Relaxed surfaces of ScTaO4 (P2/c)

Miller indices refer to the conventional cell with roughly a = 4.8 Å, b = 5.7 Å, c = 5.1 Å, beta = 91.4°. A slab's termination, or an adsorbate's site, needn't be the most stable one. Unless it was free, the lattice is the bulk crystal's, which may come from another functional.

A (12-1) slab (40 O, 10 Sc and 10 Ta atoms), relaxed in r2SCAN:
60
Lattice="6.9288 0 0 0.4354 9.0894 0 0 0 26.5558" pbc="T T F"
O 2.773 7.159 7.536
O 5.901 6.901 7.693
O 0.152 0.316 7.851
O 4.239 0.372 8.298
Sc 0.829 7.408 8.299
Ta 4.313 7.561 8.454
Ta 6.106 0.915 9.287
Sc 2.87 1.479 9.703
O 4.788 2.305 9.713
O 6.541 4.299 9.706
O 2.541 3.647 9.925
O 3.089 8.511 9.912
O 4.204 6.259 9.973
O 1.434 6.378 10.035
O 6.376 8.274 9.989
O 0.737 1.509 10.232
Sc 4.59 4.241 10.319
Ta 1.089 4.583 10.739
Ta 2.913 7.222 11.359
O 2.971 1.455 11.807
Sc 6.47 7.753 11.992
O 2.545 5.457 12.132
O 6.627 5.708 12.072
O 1.534 8.307 12.099
O 5.795 0.846 12.241
O 4.79 3.631 12.244
O 0.684 3.417 12.32
Sc 0.92 1.367 12.37
O 4.427 7.664 12.423
Ta 4.374 1.843 13.03
Ta 6.237 4.483 13.525
O 6.619 7.751 14.133
O 2.998 2.909 14.236
Sc 2.762 4.958 14.186
O 5.821 2.694 14.312
O 4.816 5.48 14.314
O 1.138 0.869 14.424
O 3.984 0.617 14.483
O 2.583 7.108 14.457
Sc 4.576 7.662 14.564
O 0.711 4.87 14.748
Ta 1.204 8.193 15.196
Ta 2.593 1.742 15.816
Sc 6.021 2.084 16.237
O 2.945 4.817 16.324
O 2.683 9.037 16.52
O 6.407 0.066 16.583
O 1.142 2.678 16.631
O 1.029 6.904 16.643
O 4.671 7.14 16.567
O 4.07 2.027 16.85
O 5.823 4.02 16.842
Sc 0.812 4.846 16.853
Ta 4.505 5.41 17.269
Ta 6.733 7.854 18.101
O 6.372 5.953 18.257
Sc 3.289 8.007 18.257
O 3.531 6.009 18.705
O 5.145 8.514 18.863
O 1.345 8.256 19.02

A (111) slab (32 O, 8 Sc and 8 Ta atoms), relaxed in r2SCAN:
48
Lattice="7.1017 0 0 3.3385 6.658 0 0 0 27.0385" pbc="T T F"
O 4.4 4.182 7.398
O 4.17 0.557 8.334
O 6.596 2.335 8.269
O 0.795 0.06 8.85
Ta 5.963 0.692 8.901
O 9.199 5.182 8.88
Sc 7.49 3.975 9.031
Ta 4.044 4.638 9.025
Sc 2.542 1.124 9.337
O 5.936 4.903 9.754
O 3.695 2.882 9.862
O 8.197 2.634 10.388
O 5.705 0.924 10.72
O 2.937 0.574 11.204
O 4.006 5.338 11.399
Sc 4.247 2.235 11.748
O 7.857 4.984 11.831
Ta 5.856 5.466 11.862
O 5.921 3.409 12.133
Ta 7.865 2.912 12.232
Sc 9.481 6.224 12.276
O 2.648 3.06 12.775
O 7.548 1.159 12.875
O 4.774 0.902 13.331
O 5.667 5.756 13.708
O 2.892 5.499 14.163
O 7.792 3.598 14.263
Sc 0.959 0.434 14.762
Ta 2.575 3.746 14.807
O 4.52 3.249 14.906
Ta 4.584 1.192 15.176
O 2.583 1.674 15.208
Sc 6.193 4.422 15.291
O 6.434 1.32 15.64
O 7.503 6.084 15.834
O 4.735 5.733 16.318
O 2.243 4.024 16.651
O 6.745 3.776 17.176
O 4.504 1.755 17.285
Sc 7.899 5.534 17.701
Ta 6.396 2.02 18.013
Sc 2.95 2.683 18.007
Ta 4.477 5.966 18.137
O 1.241 1.476 18.158
O 9.645 6.598 18.188
O 6.271 6.101 18.705
O 3.844 4.323 18.77
O 6.04 2.476 19.64
